Relaxed point defects in Hg2ZnTe3 (Cc)

Each is one defect in a periodic cell, named by the atoms that it adds and removes. Nearby atoms may have rearranged, and its site needn't be the most stable one. Unless it was free, the lattice is the bulk crystal's, which may come from another functional.

Zn in place of one Te atom (Hg16Te23Zn9, charge -2), loosely relaxed in r2SCAN+rVV10:
48
Lattice="-6.4642 -6.7694 7.3476 6.4642 -6.7694 -7.3476 9.1155 -6.7694 7.3536" pbc="T T T"
Hg 6.6 -7.754 -3.868
Te 1.213 -5.778 -1.156
Te 5.263 -8.015 -1.024
Te 5.07 -12.516 -0.935
Te 1.043 -10.137 -0.853
Te 8.989 -9.978 -0.891
Hg 3.943 -5.661 -0.329
Hg 7.804 -12.402 -0.112
Hg 0.1 -3.404 -0.104
Hg 3.72 -10.142 -0.012
Hg 11.656 -10.252 0.085
Zn 7.618 -7.917 0.121
Te 11.957 -14.419 2.642
Te 0.022 -7.446 2.587
Te 4.052 -5.703 2.581
Te 7.752 -7.929 2.746
Te 3.816 -14.495 2.754
Te 7.877 -12.39 2.762
Zn 0.156 -12.106 2.759
Te -0.01 -3.67 2.76
Te 3.596 -10.544 2.855
Te 11.901 -10.381 2.861
Zn 10.424 -12.464 3.526
Zn 6.508 -5.728 3.536
Hg 2.712 -7.962 3.572
Hg 2.747 -3.462 3.601
Hg 10.6 -16.554 3.737
Hg 6.518 -14.695 3.656
Hg 6.303 -10.199 3.677
Hg -0.476 -9.949 3.718
Zn -1.481 -5.644 3.787
Zn 2.249 -12.681 4.028
Te 6.202 -5.81 6.149
Te 2.627 -8.001 6.45
Te 6.571 -14.693 6.511
Te 6.414 -10 6.512
Te -1.479 -9.875 6.47
Te -5.218 -7.739 6.5
Te 2.524 -12.57 6.607
Zn 9.117 -14.627 7.292
Hg 1.135 -10.214 7.432
Zn 5.081 -7.863 7.405
Zn -2.773 -7.794 7.433
Hg 5.305 -12.384 7.47
Hg 8.492 -19.254 7.818
Te 1.347 -10.294 10.233
Te 5.174 -12.373 10.283
Hg 4.059 -14.911 11.051

Zn in place of one Te atom (Hg16Te23Zn9, charge -4), relaxed in r2SCAN+rVV10:
48
Lattice="-6.4642 -6.7694 7.3476 6.4642 -6.7694 -7.3476 9.1155 -6.7694 7.3536" pbc="T T T"
Hg 5.243 -7.248 -4.055
Hg 8.938 -10.041 -3.79
Te 1.244 -5.784 -1.059
Te 5.14 -12.553 -1.035
Te 8.967 -9.976 -0.899
Te 5.318 -7.946 -0.947
Te 1.238 -10.119 -0.841
Hg 11.654 -10.271 -0.051
Hg 4.011 -5.617 -0.14
Hg 7.784 -12.394 -0.03
Hg 3.935 -10.158 0.021
Zn 0.09 -7.907 0.029
Zn 7.723 -7.822 0.048
Hg 0.205 -3.418 0.093
Hg -0.407 -12.329 0.638
Te 11.492 -14.488 2.542
Te 4.019 -14.588 2.742
Te -0.165 -7.965 2.658
Te 7.872 -7.645 2.681
Te 3.846 -5.632 2.726
Te 7.747 -12.387 2.826
Te 11.483 -10.294 2.77
Zn 0.651 -12.353 2.944
Te 3.96 -10.312 2.877
Te -0.221 -3.378 2.881
Hg -1.262 -10.8 3.399
Hg 2.479 -8.001 3.524
Zn 10.23 -12.441 3.617
Zn -1.09 -5.721 3.598
Zn 6.326 -5.673 3.578
Hg 6.669 -14.884 3.65
Hg 6.591 -9.904 3.673
Hg 10.65 -16.821 3.77
Zn 2.763 -12.509 3.786
Te 6.347 -5.815 6.193
Te 2.687 -12.553 6.439
Te -1.415 -9.922 6.39
Te 2.613 -7.97 6.409
Te 6.67 -14.732 6.504
Te 6.532 -9.961 6.522
Te -5.095 -7.76 6.61
Hg 1.191 -10.281 7.305
Zn 5.078 -7.858 7.265
Hg 5.348 -12.377 7.379
Zn -2.602 -7.86 7.435
Te 1.416 -10.452 10.142
Te 5.454 -12.41 10.211
Hg 4.1 -14.677 11.2

Zn in place of one Te atom (Hg16Te23Zn9, charge +1, atomic moments summing to 0.6 μB), relaxed in r2SCAN+rVV10:
48
Lattice="-6.4642 -6.7694 7.3476 6.4642 -6.7694 -7.3476 9.1155 -6.7694 7.3536" pbc="T T T"
Hg 9.098 -10.156 -3.667
Hg 5.198 -7.947 -3.618
Te 5.201 -12.575 -1.017
Te 12.945 -12.561 -1.003
Te 1.268 -5.816 -0.992
Te 1.209 -10.014 -0.897
Te 9.062 -9.999 -0.839
Te 5.252 -7.963 -0.81
Hg 3.971 -5.466 -0.089
Hg 7.854 -12.361 0.039
Hg 3.884 -10.265 0.007
Hg 11.744 -10.24 0.033
Zn 7.726 -7.902 0.022
Hg -0.02 -3.565 0.046
Te 3.902 -14.575 2.722
Te 11.667 -14.516 2.685
Te 7.766 -7.77 2.669
Te -0.011 -7.72 2.663
Te 0.119 -12.457 2.776
Te 3.799 -10.351 2.829
Te 4.041 -5.621 2.772
Te 7.91 -12.343 2.852
Te 11.724 -10.341 2.885
Te -0.056 -3.555 2.853
Hg 10.375 -16.815 3.616
Hg -1.131 -10.08 3.59
Hg 2.668 -7.907 3.599
Hg 6.619 -14.681 3.655
Zn 2.57 -12.513 3.725
Zn 10.382 -12.457 3.729
Hg 6.474 -10.054 3.652
Zn -1.353 -5.686 3.689
Zn 6.494 -5.691 3.7
Zn -0.954 -10.526 6.187
Te 2.584 -12.608 6.36
Te -5.094 -8.034 6.447
Te 2.736 -7.866 6.45
Te 6.595 -14.692 6.494
Te 6.448 -9.981 6.484
Hg 9.166 -19.204 7.231
Hg 1.447 -10.188 7.245
Hg 5.28 -12.363 7.344
Zn 9.073 -14.648 7.358
Zn 5.206 -7.856 7.4
Zn -2.857 -7.418 7.538
Te 1.228 -10.317 10.07
Te 5.293 -12.376 10.178
Hg 3.976 -14.722 10.914

Zn in place of one Te atom (Hg16Te23Zn9, charge -1, atomic moments summing to 0.6 μB), relaxed in r2SCAN+rVV10:
48
Lattice="-6.4642 -6.7694 7.3476 6.4642 -6.7694 -7.3476 9.1155 -6.7694 7.3536" pbc="T T T"
Hg 6.631 -7.61 -3.898
Te 5.285 -7.984 -1.056
Te 1.251 -5.777 -1.077
Te 5.076 -12.544 -0.942
Te 1.131 -9.982 -0.909
Te 8.987 -9.995 -0.866
Hg 3.981 -5.69 -0.159
Hg 7.777 -12.395 -0.06
Hg 11.665 -10.257 0.037
Hg 3.812 -10.143 -0.043
Hg 0.04 -3.465 -0.041
Zn 7.62 -7.917 0.108
Hg -0.165 -12.342 0.208
Te -0.055 -7.546 2.636
Te 3.879 -14.643 2.724
Te 11.964 -14.397 2.698
Zn 0.294 -11.937 2.69
Te 7.653 -7.917 2.742
Te 4.03 -5.756 2.718
Te 7.863 -12.389 2.804
Te 3.545 -10.555 2.823
Te -0.081 -3.575 2.803
Te 11.695 -10.314 2.853
Hg -1.037 -10.038 3.531
Hg 10.55 -16.599 3.595
Zn 10.401 -12.498 3.612
Hg 2.585 -8.017 3.629
Zn 6.495 -5.719 3.649
Hg 2.646 -3.52 3.637
Hg 6.565 -14.716 3.686
Hg 6.275 -10.224 3.713
Zn -1.442 -5.635 3.776
Zn 2.442 -12.785 3.926
Te 6.392 -5.798 6.295
Te -1.423 -9.963 6.428
Te 6.559 -14.686 6.525
Te 2.505 -12.585 6.523
Te 6.396 -9.995 6.529
Te 2.683 -7.944 6.488
Te -5.161 -7.845 6.526
Zn 9.072 -14.573 7.348
Hg 5.237 -12.383 7.425
Hg 1.206 -10.183 7.37
Zn -2.685 -7.869 7.407
Zn 5.137 -7.829 7.459
Te 1.324 -10.323 10.194
Te 5.199 -12.374 10.258
Hg 3.904 -14.777 11.012

Zn in place of one Te atom (Hg16Te23Zn9, charge -3, atomic moments summing to 0.6 μB), relaxed in r2SCAN+rVV10:
48
Lattice="-6.4642 -6.7694 7.3476 6.4642 -6.7694 -7.3476 9.1155 -6.7694 7.3536" pbc="T T T"
Hg 5.483 -7.708 -4.307
Te 5.346 -7.906 -1.08
Te 1.282 -5.812 -1.119
Te 5.128 -12.534 -0.955
Te 8.97 -9.965 -0.909
Te 1.158 -10.205 -0.752
Hg 4.032 -5.602 -0.208
Hg 7.824 -12.398 -0.063
Hg 3.902 -10.059 -0.081
Hg 0.233 -3.414 -0.081
Hg 11.63 -10.256 0.003
Zn 0.078 -7.906 -0.047
Zn 7.716 -7.817 0.041
Hg -0.6 -12.321 0.865
Te 11.621 -14.551 2.593
Te -0.038 -7.716 2.599
Te 3.932 -14.528 2.725
Te 7.807 -7.735 2.687
Te 3.952 -5.631 2.672
Te 7.851 -12.4 2.796
Te 3.892 -10.359 2.798
Te 11.607 -10.27 2.829
Te -0.083 -3.645 2.756
Hg -1.018 -10.353 3.195
Zn 0.414 -12.402 3.29
Hg 2.614 -7.973 3.541
Zn 10.362 -12.46 3.576
Zn 6.396 -5.684 3.612
Hg 2.58 -3.311 3.566
Hg 6.592 -14.79 3.659
Hg 6.535 -10.033 3.676
Hg 10.514 -16.797 3.831
Zn -1.281 -5.735 3.758
Zn 2.66 -12.476 3.86
Te 6.325 -5.806 6.231
Te -1.426 -9.898 6.306
Te 2.625 -7.99 6.412
Te 6.648 -14.726 6.51
Te 2.711 -12.538 6.51
Te 6.526 -9.971 6.516
Te -5.179 -7.661 6.666
Hg 1.159 -10.279 7.299
Zn 5.083 -7.873 7.297
Hg 5.391 -12.372 7.443
Zn -2.66 -7.869 7.409
Te 1.346 -10.378 10.145
Te 5.349 -12.406 10.269
Hg 3.997 -14.719 11.236

Hg in place of one Te atom (Hg33Te47Zn16, charge +2), relaxed in r2SCAN+rVV10:
96
Lattice="5.1386 0 -14.6982 -15.5798 0 -0.006 -7.7899 13.5387 -0.003" pbc="T T T"
Hg -2.637 1.14 -14.69
Hg -14.363 7.942 -14.701
Hg -6.598 7.903 -14.696
Te -10.411 5.779 -12.081
Te -2.693 5.787 -12.082
Te -14.357 12.486 -12.082
Te -6.616 12.533 -12.09
Te -2.538 1.15 -11.878
Te 1.147 3.23 -11.946
Te -6.609 3.294 -11.943
Te -14.213 7.868 -11.896
Te -6.411 7.939 -11.891
Te -10.507 9.994 -11.924
Te -2.633 10.005 -11.925
Hg -10.237 1.15 -11.826
Zn -0.043 1.078 -11.029
Hg -3.914 3.47 -11.028
Hg -0.108 5.62 -10.997
Hg -7.797 5.675 -10.959
Zn -11.724 7.841 -11.044
Zn -3.917 7.877 -11.042
Hg -15.546 10.156 -10.969
Hg -7.864 10.185 -11.001
Hg -11.705 12.376 -11.012
Zn -7.437 1.081 -10.912
Hg -11.964 3.819 -10.906
Hg -4.183 12.051 -10.889
Te -7.837 1.009 -8.356
Te -0.106 1.019 -8.393
Te -11.747 7.747 -8.398
Te -3.946 7.797 -8.4
Te -11.732 3.469 -8.179
Te -3.983 3.548 -8.222
Te -15.485 5.614 -8.207
Te -7.693 5.678 -8.179
Te -15.657 10.262 -8.194
Te -7.859 10.314 -8.205
Te -11.612 12.375 -8.204
Te -19.372 12.463 -8.193
Zn -12.983 5.651 -7.373
Zn -5.19 5.718 -7.366
Hg -5.171 10.108 -7.357
Zn -16.862 12.429 -7.379
Zn -9.117 12.461 -7.37
Hg -13.123 1.152 -7.306
Hg -5.16 1.158 -7.336
Hg -1.319 3.345 -7.328
Hg -9.018 3.37 -7.335
Hg -16.925 7.883 -7.342
Hg -9.149 7.966 -7.332
Hg -12.976 10.057 -7.336
Te -13.043 5.758 -4.723
Te -5.245 5.781 -4.724
Te -16.927 12.533 -4.736
Te -9.141 12.545 -4.716
Te -12.903 1.144 -4.509
Te -5.109 1.15 -4.527
Te -1.381 3.246 -4.52
Te -9.16 3.261 -4.54
Te -16.785 7.911 -4.536
Te -8.991 7.917 -4.532
Te -13.062 10.008 -4.532
Te -5.259 10.038 -4.547
Zn -10.385 1.085 -3.745
Zn -2.619 1.078 -3.696
Hg -14.291 3.464 -3.664
Hg -6.473 3.468 -3.693
Hg -10.423 5.638 -3.69
Hg -2.629 5.63 -3.704
Zn -14.293 7.842 -3.703
Zn -6.488 7.87 -3.723
Hg -18.161 10.22 -3.69
Hg -10.377 10.223 -3.722
Hg -14.303 12.396 -3.692
Hg -6.529 12.384 -3.655
Te -10.385 0.99 -1.086
Te -14.336 7.756 -1.054
Te -6.52 7.768 -1.071
Te -2.702 1.015 -1.039
Te -6.573 3.529 -0.877
Te -18.075 5.666 -0.887
Te -10.269 5.658 -0.872
Te -18.248 10.306 -0.873
Te -10.481 10.268 -0.902
Te -14.161 12.396 -0.867
Te -14.295 3.556 -0.822
Te -21.963 12.339 -0.812
Hg -15.577 1.148 -0.457
Hg -11.556 3.302 -0.08
Hg -3.89 3.4 -0.073
Hg -7.853 10.005 -0.051
Zn -15.608 5.695 -0.031
Zn -7.775 5.699 -0.031
Hg -15.557 10.091 -0.045
Zn -11.664 12.42 -0.033
Zn -19.442 12.492 -0.034

Te in place of one Hg atom (Hg31Te49Zn16, charge +2), relaxed in r2SCAN+rVV10:
96
Lattice="5.1386 0 -14.6982 -15.5798 0 -0.006 -7.7899 13.5387 -0.003" pbc="T T T"
Hg -2.632 1.123 -14.683
Te -10.371 1.151 -14.696
Hg 1.202 3.439 -14.651
Zn -10.492 5.722 -14.672
Hg -14.347 7.911 -14.672
Hg -6.601 7.92 -14.675
Zn -6.574 12.404 -14.7
Zn -14.27 12.461 -14.704
Hg -6.309 3.321 -14.644
Hg -2.761 9.935 -14.639
Te -10.422 5.789 -12.052
Te -2.675 5.777 -12.074
Te -14.324 12.522 -12.076
Te -6.599 12.53 -12.068
Te -2.531 1.15 -11.875
Te 1.179 3.24 -11.866
Te -6.57 3.269 -11.872
Te -14.208 7.893 -11.876
Te -6.408 7.926 -11.878
Te -10.488 10.003 -11.898
Te -2.633 10.004 -11.862
Te -10.317 1.133 -11.774
Zn -7.716 1.074 -11.048
Zn -0.048 1.071 -11.013
Hg -3.882 3.465 -11.004
Hg -11.774 3.591 -11.007
Hg -0.079 5.631 -10.998
Hg -7.801 5.651 -10.988
Zn -11.719 7.851 -11.03
Zn -3.913 7.857 -11.037
Hg -15.522 10.214 -10.997
Hg -7.827 10.197 -11.01
Hg -4.041 12.251 -10.994
Hg -11.693 12.389 -11.016
Te -7.846 1 -8.412
Te -0.075 1.005 -8.375
Te -11.746 7.758 -8.389
Te -3.959 7.778 -8.391
Te -11.741 3.505 -8.212
Te -3.983 3.538 -8.201
Te -15.494 5.626 -8.201
Te -7.713 5.634 -8.192
Te -15.669 10.287 -8.207
Te -7.873 10.3 -8.204
Te -19.381 12.41 -8.213
Te -11.613 12.376 -8.204
Hg -13.034 1.148 -7.378
Hg -5.196 1.143 -7.378
Hg -9.057 3.312 -7.358
Hg -1.303 3.331 -7.357
Zn -12.994 5.67 -7.377
Zn -5.22 5.702 -7.368
Hg -16.922 7.907 -7.356
Hg -9.127 7.926 -7.353
Hg -12.994 10.065 -7.359
Hg -5.198 10.087 -7.355
Zn -16.879 12.46 -7.387
Zn -9.119 12.457 -7.373
Te -13.039 5.762 -4.725
Te -5.259 5.778 -4.721
Te -16.932 12.544 -4.738
Te -9.182 12.521 -4.725
Te -5.141 1.137 -4.55
Te -9.158 3.24 -4.552
Te -12.872 1.15 -4.546
Te -1.407 3.248 -4.531
Te -16.786 7.917 -4.541
Te -8.995 7.895 -4.539
Te -13.079 10.004 -4.544
Te -5.257 10.016 -4.53
Zn -2.646 1.074 -3.754
Hg -14.309 3.435 -3.783
Hg -6.531 12.408 -3.837
Zn -10.376 1.08 -3.704
Hg -6.484 3.46 -3.692
Hg -10.411 5.604 -3.701
Hg -2.64 5.65 -3.712
Zn -14.296 7.84 -3.7
Zn -6.508 7.855 -3.698
Hg -18.145 10.233 -3.704
Hg -10.402 10.175 -3.725
Hg -14.322 12.379 -3.683
Te -10.396 0.986 -1.06
Te -2.821 1.023 -1.081
Te -14.337 7.74 -1.053
Te -6.512 7.773 -1.054
Te -6.579 3.522 -0.879
Te -14.194 3.665 -0.892
Te -18.074 5.641 -0.89
Te -10.269 5.673 -0.882
Te -18.257 10.28 -0.891
Te -10.484 10.282 -0.903
Te -21.93 12.263 -0.906
Te -14.186 12.367 -0.867
Zn -7.784 5.699 -0.022
Hg -15.588 10.059 -0.007
